Relaxed point defects in SiIn3Li3Se4Te4 (P-4)

Each is one defect in a periodic cell, named by the atoms that it adds and removes. Nearby atoms may have rearranged, and its site needn't be the most stable one. Unless it was free, the lattice is the bulk crystal's, which may come from another functional.

Se in place of one Si atom (In12Li12Se17Si3Te16, charge +1, atomic moments summing to 0.6 μB), relaxed in r2SCAN+rVV10:
60
Lattice="-12.6106 0 0 0 -12.6106 0 -6.3053 -6.3053 11.1143" pbc="T T T"
Si -3.156 -3.15 0.021
Si -9.454 -3.147 0.01
Se -9.448 -9.46 0.213
Se -11.311 -11.108 0.821
Se -7.568 -7.823 0.801
Se -4.641 -10.842 0.992
Se -1.647 -8.085 0.974
Se -10.934 -4.558 1.02
Se -4.674 -4.548 1.009
Se -1.626 -1.751 0.991
Se -7.976 -1.739 1.024
Li -9.311 -6.299 2.041
Li -9.579 -12.619 2.077
Li -3.17 -12.638 2.082
Li -3.127 -6.294 2.065
In -12.714 -9.589 2.473
In -6.194 -9.34 2.48
In -12.6 -3.151 2.492
In -6.326 -3.155 2.503
Te -7.997 -11.013 3.805
Te -10.915 -7.9 3.783
Te -4.624 -14.11 3.93
Te -14.302 -4.813 3.917
Te -10.919 -14.12 3.979
Te -14.398 -11.157 4.005
Te -4.52 -7.749 4.002
Te -8.014 -4.801 3.98
In -6.341 -12.561 5.472
Li -9.456 -9.449 5.524
In -12.58 -6.357 5.456
Li -9.46 -15.758 5.625
In -12.636 -12.631 5.582
In -6.29 -6.281 5.583
Li -3.151 -3.154 5.557
Li -15.767 -9.453 5.652
Te -14.128 -14.333 7.234
Te -7.759 -14.261 7.175
Te -11.126 -10.903 7.163
Te -4.884 -10.909 7.209
Te -14.034 -7.993 7.205
Te -7.786 -8.012 7.175
Te -11.163 -4.659 7.161
Te -4.799 -4.572 7.229
In -15.747 -12.554 8.589
In -9.445 -12.575 8.59
In -15.785 -6.346 8.586
In -9.482 -6.344 8.589
Li -12.628 -15.784 9.068
Li -6.298 -15.741 9.075
Li -12.554 -9.475 9.055
Li -6.359 -9.458 9.069
Se -8.079 -17.274 10.041
Se -10.839 -14.272 10.039
Se -14.353 -10.938 10.104
Se -17.17 -7.971 10.098
Se -10.857 -7.939 10.148
Se -14.347 -17.35 10.204
Se -17.166 -14.181 10.217
Se -8.072 -10.982 10.152
Si -9.454 -15.772 11.07

Se in place of one In atom (In11Li12Se17Si4Te16, charge +3), relaxed in r2SCAN+rVV10:
60
Lattice="-12.6106 0 0 0 -12.6106 0 -6.3053 -6.3053 11.1143" pbc="T T T"
Si -3.114 -9.678 0.023
Si -3.15 -3.2 0.025
Se -7.819 -8.075 0.84
Se -4.84 -10.892 0.874
Se -4.731 -4.645 0.913
Se -11.101 -4.447 0.89
Se -8.061 -1.786 0.975
Se -11.076 -10.686 1.095
Se -1.717 -1.768 1.059
Se -1.654 -8.288 1.179
Li -9.211 -6.015 1.181
Li -3.793 -13.068 1.619
Li -9.452 -12.557 2.054
Li -3.177 -6.269 2.059
In -6.45 -3.282 2.316
In -12.644 -3.105 2.531
Se -12.677 -9.493 2.605
In -6.318 -9.469 2.552
Te -14.255 -11.237 3.717
Te -4.799 -14.337 3.92
Te -10.872 -14.096 3.916
Te -8.074 -11.074 3.927
Te -4.644 -7.754 3.906
Te -10.192 -7.008 3.895
Te -14.209 -4.893 3.932
Te -8.279 -4.954 4.241
Li -15.573 -9.357 5.415
In -6.365 -12.632 5.482
Li -9.401 -9.257 5.536
Li -15.635 -3.176 5.529
In -12.524 -12.636 5.598
In -12.342 -6.055 5.625
In -6.297 -6.431 5.705
Li -9.68 -15.663 5.807
Te -4.711 -10.915 6.938
Te -13.87 -7.945 7.086
Te -4.811 -4.552 7.11
Te -7.767 -14.311 7.198
Te -11.103 -10.835 7.163
Te -13.974 -14.352 7.265
Te -7.751 -8.102 7.346
Te -11.206 -4.458 7.583
In -15.762 -6.353 8.402
In -15.76 -12.615 8.465
In -9.404 -12.557 8.568
In -9.452 -6.342 8.648
Li -6.305 -15.815 9.043
Li -6.184 -9.702 9.032
Li -12.617 -9.492 9.094
Li -12.661 -15.795 9.858
Se -17.207 -7.927 9.909
Se -17.225 -14.147 10.079
Se -14.465 -10.978 10.097
Se -7.971 -17.409 10.194
Se -8.048 -11.031 10.193
Se -10.858 -7.97 10.184
Se -14.749 -17.47 10.4
Se -10.548 -14.145 10.403
Si -15.885 -9.408 10.996
Si -15.849 -15.601 11.112

Se in place of one In atom (In11Li12Se17Si4Te16, charge +1), relaxed in r2SCAN+rVV10:
60
Lattice="-12.6106 0 0 0 -12.6106 0 -6.3053 -6.3053 11.1143" pbc="T T T"
Si -3.135 -9.483 0.019
Si -9.473 -3.126 0.027
Se -10.958 -10.848 0.932
Se -1.653 -1.754 0.921
Se -7.934 -8.053 0.983
Se -1.642 -8.076 1.022
Se -4.671 -4.553 0.988
Se -10.968 -4.533 1.039
Se -7.978 -1.735 1.049
Se -4.619 -10.865 1.062
Li -3.165 -12.691 2.059
Li -9.451 -12.544 2.061
Li -9.439 -6.305 2.082
Li -3.179 -6.321 2.076
In -6.312 -9.451 2.497
In -12.535 -9.432 2.453
In -12.701 -3.178 2.45
In -6.303 -3.155 2.495
Te -10.956 -14.104 3.895
Te -4.601 -14.111 3.938
Te -14.258 -11.139 3.901
Te -8.007 -11.119 3.932
Te -10.888 -7.795 3.941
Te -4.605 -7.808 3.938
Te -14.342 -4.828 3.933
Te -8.001 -4.813 3.932
Se -12.602 -12.618 5.547
Li -9.439 -9.459 5.547
In -12.61 -6.304 5.546
Li -3.161 -3.158 5.548
Li -9.444 -15.77 5.573
In -6.303 -12.611 5.55
Li -15.759 -9.459 5.576
In -6.301 -6.306 5.562
Te -14.127 -14.283 7.217
Te -7.771 -14.326 7.183
Te -11.107 -10.928 7.206
Te -4.842 -10.881 7.176
Te -14.101 -7.996 7.178
Te -7.801 -7.997 7.19
Te -11.13 -4.596 7.171
Te -4.812 -4.601 7.188
In -9.432 -12.677 8.641
In -15.797 -12.53 8.642
In -15.767 -6.305 8.613
In -9.47 -6.299 8.602
Li -12.561 -15.774 9.043
Li -6.296 -15.79 9.049
Li -12.685 -9.46 9.041
Li -6.322 -9.442 9.045
Se -10.877 -7.991 10.047
Se -14.348 -17.256 10.081
Se -8.061 -17.294 10.12
Se -17.148 -14.247 10.085
Se -8.069 -10.984 10.101
Se -17.167 -7.938 10.122
Se -10.849 -14.269 10.159
Se -14.376 -10.963 10.181
Si -15.736 -15.746 11.081
Si -9.481 -9.477 11.077

Te in place of one Li atom (In12Li11Se16Si4Te17, charge +1), relaxed in r2SCAN+rVV10:
60
Lattice="-12.6106 0 0 0 -12.6106 0 -6.3053 -6.3053 11.1143" pbc="T T T"
Si -3.072 -3.123 0.054
Se -4.587 -10.752 0.944
Se -7.915 -8.007 0.913
Se -7.888 -1.879 0.912
Se -10.962 -10.764 1.042
Se -1.639 -7.92 0.985
Se -10.938 -4.649 1.048
Se -4.61 -4.549 0.975
Se -1.548 -1.808 1.124
Li -9.732 -12.882 1.626
Li -3.184 -12.643 1.967
Li -9.249 -6.237 2.086
Li -3.199 -6.309 2.165
In -12.722 -9.439 2.441
In -6.225 -9.333 2.4
In -6.236 -3.18 2.517
In -12.523 -3.228 2.582
Te -7.746 -11.478 3.357
Te -10.892 -14.06 3.936
Te -4.514 -14.142 3.927
Te -14.375 -11.104 3.907
Te -10.941 -7.831 3.977
Te -4.635 -7.767 4.008
Te -14.153 -4.991 3.977
Te -7.981 -4.747 3.986
Te -9.918 -10.275 5.046
In -12.727 -12.665 5.526
In -6.245 -12.594 5.476
Li -15.719 -3.298 5.497
Li -9.498 -15.73 5.585
Li -15.742 -9.434 5.591
In -6.345 -6.273 5.641
In -12.575 -6.322 5.844
Te -7.84 -14.178 7.11
Te -4.859 -10.874 7.15
Te -7.904 -7.947 7.148
Te -14.161 -14.414 7.152
Te -4.794 -4.585 7.202
Te -14.104 -8.045 7.348
Te -11.08 -4.554 7.315
Te -11.531 -10.967 7.477
In -15.82 -12.658 8.512
In -9.448 -12.5 8.613
In -15.822 -6.302 8.681
In -9.324 -6.221 8.705
Li -6.307 -15.646 8.924
Li -6.354 -9.298 8.949
Li -12.649 -15.721 9.122
Li -12.816 -9.048 9.65
Se -14.398 -11.032 10.015
Se -7.932 -17.159 10.147
Se -17.181 -14.224 10.109
Se -10.81 -14.2 10.057
Se -8.014 -10.88 10.059
Se -14.391 -17.288 10.168
Se -17.17 -7.966 10.237
Se -10.718 -7.799 10.295
Si -15.772 -15.723 11.095
Si -9.387 -15.665 11.072
Si -15.769 -9.578 11.101

Te in place of one Li atom (In12Li11Se16Si4Te17, charge +3), relaxed in r2SCAN+rVV10:
60
Lattice="-12.6106 0 0 0 -12.6106 0 -6.3053 -6.3053 11.1143" pbc="T T T"
Si -3.154 -9.455 0.001
Se -1.633 -8.031 0.95
Se -11.012 -4.554 0.913
Se -7.912 -1.758 0.94
Se -4.667 -10.859 0.986
Se -10.977 -10.824 1.002
Se -7.933 -8.071 0.996
Se -4.686 -4.532 0.977
Se -1.619 -1.781 0.971
Li -9.706 -12.812 1.802
Li -9.257 -6.132 1.834
Li -3.139 -12.63 1.993
Li -3.204 -6.327 2
In -12.711 -9.531 2.419
In -6.227 -9.374 2.435
In -12.621 -3.192 2.47
In -6.298 -3.128 2.482
Te -7.906 -11.282 3.804
Te -11.02 -7.661 3.834
Te -10.897 -14.152 3.895
Te -4.608 -14.06 3.907
Te -14.381 -11.119 3.92
Te -14.306 -4.884 3.882
Te -8.024 -4.781 3.899
Te -4.552 -7.811 3.951
In -12.723 -12.746 5.404
In -6.203 -6.163 5.43
Li -15.741 -3.164 5.53
Li -9.449 -3.153 5.548
Li -15.757 -9.471 5.605
Te -9.448 -9.467 5.558
In -6.214 -12.693 5.698
In -12.712 -6.22 5.707
Te -7.802 -14.361 7.212
Te -14.078 -14.34 7.213
Te -4.812 -10.887 7.232
Te -14.118 -8.019 7.234
Te -4.826 -4.556 7.212
Te -11.114 -4.55 7.2
Te -11.345 -11.056 7.276
Te -7.589 -7.839 7.305
In -15.753 -12.629 8.609
In -15.781 -6.275 8.619
In -9.436 -12.69 8.658
In -9.51 -6.228 8.674
Li -12.622 -15.795 9.118
Li -6.301 -15.756 9.138
Li -6.158 -9.649 9.299
Li -12.754 -9.261 9.287
Se -17.145 -14.23 10.143
Se -14.366 -11.01 10.143
Se -8.109 -10.985 10.087
Se -10.833 -7.921 10.123
Se -14.376 -17.298 10.155
Se -8.049 -17.294 10.17
Se -10.883 -14.256 10.15
Se -17.153 -7.897 10.163
Si -15.757 -15.758 11.107
Si -15.759 -9.459 11.093
Si -9.463 -9.46 11.112

Te in place of one Li atom (In12Li11Se16Si4Te17, charge -1), loosely relaxed in r2SCAN+rVV10:
60
Lattice="-12.6106 0 0 0 -12.6106 0 -6.3053 -6.3053 11.1143" pbc="T T T"
Si -9.395 -9.469 0.014
Se -1.565 -8.058 0.949
Se -4.658 -4.504 0.919
Se -8.001 -1.746 0.913
Se -4.556 -10.839 1.01
Se -7.877 -8.05 0.974
Se -11.053 -4.554 1.004
Se -1.625 -1.762 1.001
Se -10.9 -10.832 1.053
Li -3.152 -6.327 1.932
Li -9.446 -6.276 1.99
Li -9.499 -12.667 2.135
Li -3.02 -12.55 2.098
In -6.297 -3.115 2.424
In -12.52 -9.352 2.53
In -6.196 -9.408 2.469
In -12.676 -3.192 2.539
Te -4.554 -14.108 3.845
Te -7.86 -11.186 3.809
Te -10.801 -7.725 3.921
Te -4.544 -7.736 3.916
Te -14.359 -4.911 3.905
Te -7.97 -4.778 3.857
Te -10.967 -14.168 3.952
Te -14.211 -11.04 3.973
In -6.243 -12.679 5.525
In -12.54 -6.296 5.513
In -6.28 -6.248 5.533
Li -9.416 -3.155 5.541
Li -3.184 -3.208 5.463
In -12.495 -12.488 5.637
Li -15.74 -9.427 5.581
Te -9.98 -10.896 6.03
Te -14.153 -14.37 7.049
Te -7.871 -7.957 6.971
Te -7.708 -14.363 7.179
Te -4.809 -10.941 7.16
Te -14.068 -7.951 7.198
Te -11.127 -4.557 7.179
Te -4.81 -4.548 7.174
Te -11.96 -11.155 8.163
In -9.421 -12.502 8.408
In -9.369 -6.251 8.514
In -15.74 -12.675 8.556
In -15.769 -6.262 8.583
Li -6.383 -9.342 8.846
Li -12.632 -15.653 9.006
Li -6.26 -15.749 9.082
Li -12.957 -8.91 9.552
Se -10.695 -14.294 10.003
Se -8.067 -10.883 9.994
Se -14.326 -17.266 10.089
Se -7.961 -17.319 10.106
Se -17.108 -14.261 10.148
Se -17.227 -7.915 10.053
Se -10.774 -7.803 10.116
Se -14.492 -10.97 10.166
Si -9.449 -9.403 11.049
Si -9.362 -15.783 11.065
Si -15.904 -9.446 11.11

Te in place of one Li atom (In12Li11Se16Si4Te17, charge -3), loosely relaxed in r2SCAN+rVV10:
60
Lattice="-12.6106 0 0 0 -12.6106 0 -6.3053 -6.3053 11.1143" pbc="T T T"
Si -3.02 -3.171 0.05
Si -9.534 -3.063 0
Si -2.955 -9.533 0.142
Se -4.744 -10.866 0.75
Se -7.8 -8.124 0.77
Se -10.823 -10.859 1.042
Se -10.998 -4.486 0.991
Se -7.939 -1.759 0.979
Se -1.521 -1.773 1.041
Se -4.523 -4.468 1.125
Se -1.492 -8.272 1.312
Li -3.432 -12.827 1.552
Li -9.288 -6.221 1.554
Li -3.098 -6.409 1.954
Li -9.374 -12.61 2.188
In -6.267 -9.536 2.416
In -12.61 -3.211 2.598
In -6.323 -3.154 2.761
In -12.412 -9.634 2.966
Te -2.169 -11.37 3.51
Te -4.48 -13.932 3.826
Te -10.57 -7.378 3.774
Te -8.237 -4.95 3.809
Te -4.656 -7.805 3.874
Te -10.992 -14.102 3.991
Te -8.029 -10.925 4
Te -14.305 -4.89 3.993
In -13.013 -12.557 5.278
In -6.22 -12.46 5.405
Li -15.655 -9.557 5.372
In -6.531 -6.444 5.45
In -12.376 -6.273 5.509
Li -3.263 -3.157 5.489
Te -11.452 -10.305 5.629
Li -9.517 -3.183 5.579
Te -7.683 -14.242 7.033
Te -4.942 -4.726 7.021
Te -14.195 -14.341 7.122
Te -13.949 -8.06 7.085
Te -8.044 -8.111 7.069
Te -4.786 -10.832 7.162
Te -11.164 -4.517 7.359
Te -11.599 -11.566 8.332
In -15.729 -6.366 8.401
In -15.809 -12.623 8.571
In -9.359 -6.243 8.598
In -9.135 -12.569 8.686
Li -6.252 -15.769 8.906
Li -6.337 -9.272 8.87
Li -12.565 -15.373 9.293
Li -12.65 -9.239 9.381
Se -14.39 -17.189 9.805
Se -17.177 -7.872 10.027
Se -7.891 -17.305 10.14
Se -17.179 -14.254 10.13
Se -14.482 -10.936 10.137
Se -7.814 -10.891 10.159
Se -10.687 -7.867 10.23
Se -10.474 -14.175 10.286
Si -15.736 -15.82 11.027

Te in place of one Li atom (In12Li11Se16Si4Te17, charge +2, atomic moments summing to 0.6 μB), relaxed in r2SCAN+rVV10:
60
Lattice="-12.6106 0 0 0 -12.6106 0 -6.3053 -6.3053 11.1143" pbc="T T T"
Si -9.457 -9.44 -0.001
Si -3.177 -3.166 0.03
Si -9.419 -3.135 0.005
Se -4.661 -10.864 0.942
Se -1.679 -8.027 0.922
Se -11.013 -4.515 0.917
Se -11.001 -10.821 0.97
Se -7.967 -8.068 1.048
Se -4.687 -4.557 1.026
Se -7.897 -1.774 1.022
Se -1.64 -1.776 0.99
Li -9.78 -12.853 1.742
Li -9.393 -6.195 1.919
Li -3.179 -12.642 2.017
Li -3.202 -6.338 2.07
In -12.773 -9.55 2.378
In -6.239 -9.433 2.424
In -12.635 -3.17 2.504
In -6.31 -3.192 2.554
Te -7.906 -11.356 3.736
Te -11.18 -7.611 3.677
Te -10.901 -14.135 3.912
Te -4.627 -14.072 3.934
Te -14.385 -11.151 3.92
Te -14.35 -4.837 3.918
Te -4.607 -7.84 3.975
Te -8.029 -4.868 3.957
Te -9.105 -9.121 5.166
In -12.624 -12.633 5.479
Li -9.447 -3.165 5.544
Li -15.725 -15.72 5.554
Li -15.769 -9.486 5.594
In -6.238 -6.248 5.575
In -6.243 -12.675 5.7
In -12.726 -6.259 5.659
Te -14.04 -14.3 7.195
Te -7.833 -14.331 7.221
Te -11.194 -10.893 7.181
Te -14.136 -8.018 7.237
Te -11.089 -4.632 7.177
Te -4.791 -4.528 7.199
Te -4.817 -10.893 7.258
Te -7.516 -7.927 7.482
In -15.72 -12.623 8.618
In -9.511 -12.627 8.613
In -15.77 -6.247 8.625
In -9.485 -6.308 8.682
Li -12.606 -15.831 9.031
Li -6.304 -15.728 9.089
Li -12.678 -9.358 9.172
Li -6.071 -9.765 9.483
Se -8.063 -17.263 10.111
Se -10.923 -14.26 10.09
Se -17.14 -14.218 10.132
Se -8.14 -11.009 10.13
Se -14.362 -17.277 10.167
Se -14.348 -10.988 10.153
Se -17.117 -7.877 10.189
Se -10.866 -7.935 10.168
Si -9.486 -15.745 11.059

Te in place of one Li atom (In12Li11Se16Si4Te17, charge -2, atomic moments summing to 0.6 μB), loosely relaxed in r2SCAN+rVV10:
60
Lattice="-12.6106 0 0 0 -12.6106 0 -6.3053 -6.3053 11.1143" pbc="T T T"
Si -3.03 -3.144 0.023
Si -2.983 -9.534 0.093
Se -4.693 -10.898 0.803
Se -7.81 -8.135 0.792
Se -7.957 -1.742 0.91
Se -11 -4.498 1.041
Se -4.566 -4.501 1.022
Se -1.545 -1.76 1.049
Se -10.852 -10.881 1.062
Se -1.517 -8.232 1.223
Li -9.27 -6.225 1.648
Li -3.405 -12.828 1.708
Li -3.114 -6.4 1.966
Li -9.352 -12.59 2.214
In -6.232 -9.526 2.416
In -6.336 -3.151 2.523
In -12.605 -3.161 2.615
In -12.473 -9.626 2.856
Te -14.664 -11.341 3.641
Te -10.696 -7.463 3.725
Te -8.1 -4.86 3.812
Te -4.596 -14.067 3.855
Te -4.606 -7.802 3.876
Te -10.938 -14.081 4.011
Te -8.003 -10.913 3.987
Te -14.317 -4.867 3.966
In -12.825 -12.487 5.414
In -6.264 -12.486 5.427
Li -15.674 -9.538 5.435
In -6.437 -6.409 5.461
In -12.434 -6.266 5.511
Li -3.234 -3.183 5.516
Te -11.257 -10.12 5.645
Li -9.482 -3.186 5.585
Te -8.023 -8.069 7.005
Te -14.169 -14.351 7.114
Te -7.712 -14.243 7.072
Te -13.949 -8.061 7.109
Te -4.901 -4.708 7.066
Te -4.789 -10.874 7.162
Te -11.161 -4.527 7.314
Te -11.613 -11.467 8.208
In -15.736 -6.384 8.431
In -15.804 -12.667 8.566
In -9.354 -6.243 8.563
In -9.201 -12.597 8.707
Li -6.367 -9.297 8.827
Li -6.252 -15.759 8.919
Li -12.629 -15.491 9.263
Li -12.71 -9.191 9.436
Se -14.399 -17.252 9.894
Se -17.209 -7.902 10.024
Se -7.906 -17.295 10.109
Se -17.179 -14.27 10.144
Se -14.498 -10.95 10.124
Se -10.57 -14.239 10.227
Se -7.858 -10.901 10.154
Se -10.69 -7.853 10.203
Si -15.744 -15.827 11.055
Si -15.873 -9.405 11.095

Te in place of one Si atom (In12Li12Se16Si3Te17, charge +2), relaxed in r2SCAN+rVV10:
60
Lattice="-12.6106 0 0 0 -12.6106 0 -6.3053 -6.3053 11.1143" pbc="T T T"
Si -9.453 -3.151 0.008
Si -3.148 -3.153 -0.001
Se -4.661 -10.86 0.981
Se -1.634 -8.057 0.969
Se -7.763 -7.916 1.046
Se -10.965 -4.548 0.996
Se -4.667 -4.548 0.984
Se -7.934 -1.755 0.983
Se -1.623 -1.758 0.976
Se -11.136 -11.015 1.058
Li -3.175 -12.658 2.035
Li -3.129 -6.279 2.039
Li -9.437 -12.689 2.142
Li -9.462 -6.236 2.145
In -12.628 -3.161 2.487
In -6.281 -3.142 2.485
In -6.167 -9.498 2.605
In -12.754 -9.433 2.597
Te -10.929 -14.122 3.944
Te -4.597 -14.099 3.935
Te -14.377 -11.189 3.946
Te -8.021 -11.075 3.905
Te -10.903 -7.848 3.899
Te -14.319 -4.822 3.927
Te -7.989 -4.788 3.94
Te -4.553 -7.737 3.959
In -6.321 -12.611 5.519
In -12.597 -6.305 5.517
Li -9.449 -15.769 5.575
In -12.606 -12.616 5.567
Li -15.75 -9.464 5.573
Li -9.455 -9.453 5.59
In -6.32 -6.288 5.574
Li -15.757 -3.155 5.55
Te -14.125 -14.304 7.204
Te -7.81 -14.274 7.182
Te -11.144 -10.898 7.185
Te -4.905 -10.841 7.165
Te -14.012 -8.058 7.175
Te -7.775 -8.008 7.195
Te -11.115 -4.637 7.172
Te -4.793 -4.596 7.202
In -15.729 -12.46 8.477
In -15.809 -6.442 8.486
In -9.477 -12.583 8.62
In -9.452 -6.331 8.619
Li -6.38 -15.776 8.978
Li -12.538 -15.744 8.967
Li -12.57 -9.49 9.104
Li -6.341 -9.439 9.1
Se -14.229 -17.436 10.037
Se -17.303 -14.09 10.023
Se -8.063 -17.283 10.115
Se -10.858 -14.251 10.115
Se -14.366 -10.981 10.13
Se -8.067 -10.982 10.13
Se -17.161 -7.942 10.129
Se -10.85 -7.936 10.136
Te -15.765 -15.761 11.106
Si -9.456 -15.765 11.095

Te in place of one Si atom (In12Li12Se16Si3Te17, charge +1, atomic moments summing to 0.6 μB), loosely relaxed in r2SCAN+rVV10:
60
Lattice="-12.6106 0 0 0 -12.6106 0 -6.3053 -6.3053 11.1143" pbc="T T T"
Si -9.454 -3.146 0.011
Si -3.155 -3.148 0.024
Te -9.459 -9.452 0.333
Se -11.417 -11.201 0.843
Se -7.467 -7.733 0.827
Se -4.636 -10.834 0.99
Se -1.652 -8.095 0.972
Se -10.93 -4.553 1.027
Se -4.677 -4.547 1.008
Se -7.977 -1.743 1.033
Se -1.62 -1.747 0.986
Li -9.598 -12.649 2.099
Li -3.181 -12.648 2.072
Li -9.288 -6.269 2.065
Li -3.118 -6.286 2.053
In -12.774 -9.633 2.486
In -6.135 -9.299 2.497
In -6.333 -3.164 2.51
In -12.589 -3.137 2.492
Te -10.936 -7.93 3.745
Te -7.974 -10.988 3.775
Te -4.625 -14.114 3.927
Te -14.294 -4.806 3.902
Te -10.922 -14.123 4.006
Te -14.438 -11.182 4.031
Te -4.476 -7.729 4.032
Te -8.008 -4.799 4.01
In -12.581 -6.371 5.431
In -6.335 -12.549 5.459
Li -9.458 -9.451 5.505
Li -9.469 -15.763 5.636
In -12.649 -12.635 5.595
In -6.274 -6.284 5.599
Li -15.76 -3.16 5.555
Li -15.757 -9.454 5.674
Te -11.17 -4.676 7.139
Te -14.141 -14.331 7.243
Te -7.769 -14.247 7.15
Te -11.127 -10.894 7.157
Te -4.894 -10.892 7.205
Te -14.008 -8.007 7.198
Te -7.789 -8.022 7.168
Te -4.785 -4.578 7.24
In -9.441 -12.566 8.582
In -15.769 -12.546 8.583
In -15.753 -6.352 8.58
In -9.492 -6.353 8.573
Li -12.623 -15.794 9.042
Li -6.31 -15.726 9.034
Li -12.542 -9.481 9.068
Li -6.367 -9.453 9.076
Se -8.089 -17.263 10.002
Se -10.835 -14.274 10.016
Se -14.361 -10.934 10.09
Se -17.157 -7.976 10.08
Se -14.282 -17.403 10.189
Se -17.243 -14.118 10.19
Se -8.073 -10.986 10.16
Se -10.856 -7.934 10.155
Si -9.455 -15.771 11.056

Te in place of one In atom (In11Li12Se16Si4Te17, charge +3), loosely relaxed in r2SCAN+rVV10:
60
Lattice="-12.6106 0 0 0 -12.6106 0 -6.3053 -6.3053 11.1143" pbc="T T T"
Si -3.158 -3.213 0.017
Se -7.821 -8.093 0.838
Se -4.811 -10.87 0.887
Se -4.728 -4.654 0.927
Se -11.089 -4.449 0.878
Se -8.061 -1.78 0.994
Se -1.708 -1.788 1.041
Se -11.04 -10.727 1.072
Se -1.696 -8.179 1.123
Li -9.183 -6.008 1.174
Li -3.757 -13.05 1.609
Li -9.456 -12.58 2.102
Li -3.207 -6.255 2.142
In -6.436 -3.273 2.326
In -6.32 -9.473 2.546
In -12.634 -3.113 2.523
Te -12.606 -9.375 2.708
Te -14.317 -11.292 3.758
Te -4.773 -14.316 3.905
Te -10.885 -14.101 3.932
Te -8.068 -11.076 3.939
Te -4.652 -7.778 3.94
Te -10.173 -7.016 3.913
Te -14.204 -4.887 3.948
Te -8.285 -4.974 4.217
In -6.353 -12.636 5.488
Li -15.63 -9.418 5.457
Li -15.649 -3.174 5.528
In -12.541 -12.658 5.622
Li -9.383 -9.261 5.554
In -12.339 -6.085 5.629
In -6.324 -6.438 5.713
Li -9.675 -15.693 5.786
Te -4.76 -10.922 7.006
Te -11.101 -10.839 7.146
Te -13.888 -7.969 7.061
Te -4.813 -4.567 7.098
Te -7.771 -14.327 7.177
Te -14.004 -14.358 7.279
Te -7.763 -8.09 7.379
Te -11.198 -4.476 7.564
In -15.743 -6.347 8.387
In -15.777 -12.614 8.489
In -9.404 -12.567 8.537
In -9.45 -6.326 8.679
Li -6.299 -15.811 9.016
Li -6.198 -9.672 9.09
Li -12.611 -9.48 9.069
Li -12.675 -15.763 9.753
Se -17.186 -7.906 9.915
Se -17.212 -14.18 10.095
Se -14.45 -10.971 10.095
Se -7.981 -17.361 10.206
Se -8.06 -11.045 10.179
Se -10.865 -7.964 10.201
Se -14.643 -17.446 10.298
Se -10.634 -14.161 10.288
Si -15.87 -9.401 10.994
Si -9.448 -15.918 11.109
Si -15.808 -15.652 11.077

Te in place of one In atom (In11Li12Se16Si4Te17, charge +2, atomic moments summing to 0.6 μB), relaxed in r2SCAN+rVV10:
60
Lattice="-12.6106 0 0 0 -12.6106 0 -6.3053 -6.3053 11.1143" pbc="T T T"
Si -3.129 -9.473 0.03
Si -9.476 -3.137 0.028
Se -10.97 -10.844 0.918
Se -1.64 -1.758 0.901
Se -7.935 -8.05 0.973
Se -1.631 -8.047 1.003
Se -10.969 -4.556 1.025
Se -4.668 -4.557 0.971
Se -4.605 -10.844 1.102
Se -7.977 -1.755 1.057
Li -3.216 -12.747 2.004
Li -9.402 -12.502 1.991
Li -9.435 -6.313 2.086
Li -3.188 -6.32 2.069
In -12.511 -9.377 2.419
In -12.726 -3.231 2.412
In -6.331 -9.436 2.515
In -6.287 -3.168 2.499
Te -10.885 -14.17 3.826
Te -14.332 -11.079 3.826
Te -4.598 -14.11 3.941
Te -8.026 -11.123 3.934
Te -4.609 -7.795 3.93
Te -14.353 -4.834 3.942
Te -7.996 -4.82 3.92
Te -10.88 -7.79 3.962
Te -12.6 -12.611 5.539
In -6.311 -12.611 5.541
Li -3.183 -3.174 5.542
Li -9.414 -9.439 5.555
Li -3.173 -9.426 5.588
In -12.616 -6.301 5.555
In -6.295 -6.295 5.558
Li -9.423 -3.197 5.591
Te -7.769 -14.337 7.175
Te -4.849 -10.875 7.162
Te -14.104 -8 7.179
Te -7.78 -7.989 7.188
Te -11.132 -4.592 7.175
Te -4.821 -4.595 7.193
Te -14.145 -14.327 7.289
Te -11.091 -10.878 7.296
In -15.788 -6.318 8.6
In -9.447 -6.284 8.587
In -9.387 -12.712 8.681
In -15.849 -12.501 8.674
Li -6.315 -9.427 9.045
Li -12.493 -15.823 9.116
Li -6.303 -15.805 9.056
Li -12.761 -9.403 9.118
Se -14.37 -17.232 10.036
Se -10.844 -8.021 9.994
Se -8.064 -17.294 10.138
Se -17.169 -14.247 10.088
Se -8.04 -10.992 10.1
Se -17.167 -7.939 10.137
Se -10.852 -14.249 10.193
Se -14.377 -10.986 10.199
Si -15.745 -15.736 11.077
Si -9.466 -9.492 11.067

Li in place of one Se atom (In12Li13Se15Si4Te16, charge +1), relaxed in r2SCAN+rVV10:
60
Lattice="-12.6106 0 0 0 -12.6106 0 -6.3053 -6.3053 11.1143" pbc="T T T"
Si -9.481 -3.239 0.026
Si -3.134 -3.139 0.014
Si -3.04 -9.407 0.067
Si -9.848 -9.263 0.335
Se -8.011 -7.978 0.936
Se -7.91 -1.838 0.909
Se -4.641 -10.79 0.979
Se -1.483 -8.086 1.036
Se -4.644 -4.561 0.961
Se -10.968 -4.602 1.069
Se -1.737 -1.799 1.272
Li -9.209 -12.521 1.858
Li -3.026 -6.278 2.03
Li -3.132 -12.45 2.226
In -11.972 -9.374 2.16
Li -9.3 -6.166 2.229
In -6.316 -9.341 2.469
In -6.239 -3.142 2.488
In -12.517 -3.188 2.635
Te -13.845 -10.961 3.671
Te -4.588 -14.058 3.937
Te -10.78 -14.019 3.854
Te -8.032 -11.015 3.877
Te -4.558 -7.743 3.895
Te -10.771 -7.654 4.042
Te -14.295 -4.803 4
Te -7.935 -4.678 4.045
Li -15.507 -9.421 5.365
In -12.504 -12.562 5.529
In -6.337 -12.563 5.476
Li -15.666 -15.664 5.605
Li -9.389 -9.388 5.646
In -12.599 -6.29 5.632
In -6.211 -6.244 5.554
Li -9.571 -15.72 5.659
Te -4.657 -10.914 6.964
Te -7.848 -14.186 7.143
Te -13.932 -14.3 7.245
Te -11.121 -10.825 7.235
Te -4.757 -4.528 7.201
Te -14.079 -7.967 7.296
Te -7.688 -7.905 7.256
Te -11.295 -4.517 7.367
In -15.758 -12.662 8.522
In -9.515 -6.254 8.547
In -9.457 -12.513 8.657
In -15.812 -6.279 8.658
Li -6.221 -9.683 8.822
Li -6.364 -15.642 8.886
Li -12.611 -9.455 9.185
Li -12.825 -15.847 9.718
Se -8.009 -17.228 10.026
Se -17.209 -8.094 10.008
Se -10.753 -14.256 10.143
Se -17.295 -14.162 10.057
Se -14.425 -11.016 10.08
Se -10.797 -7.903 10.147
Se -7.993 -10.92 10.168
Se -14.919 -17.401 10.68
Li -6.67 -6.759 10.784
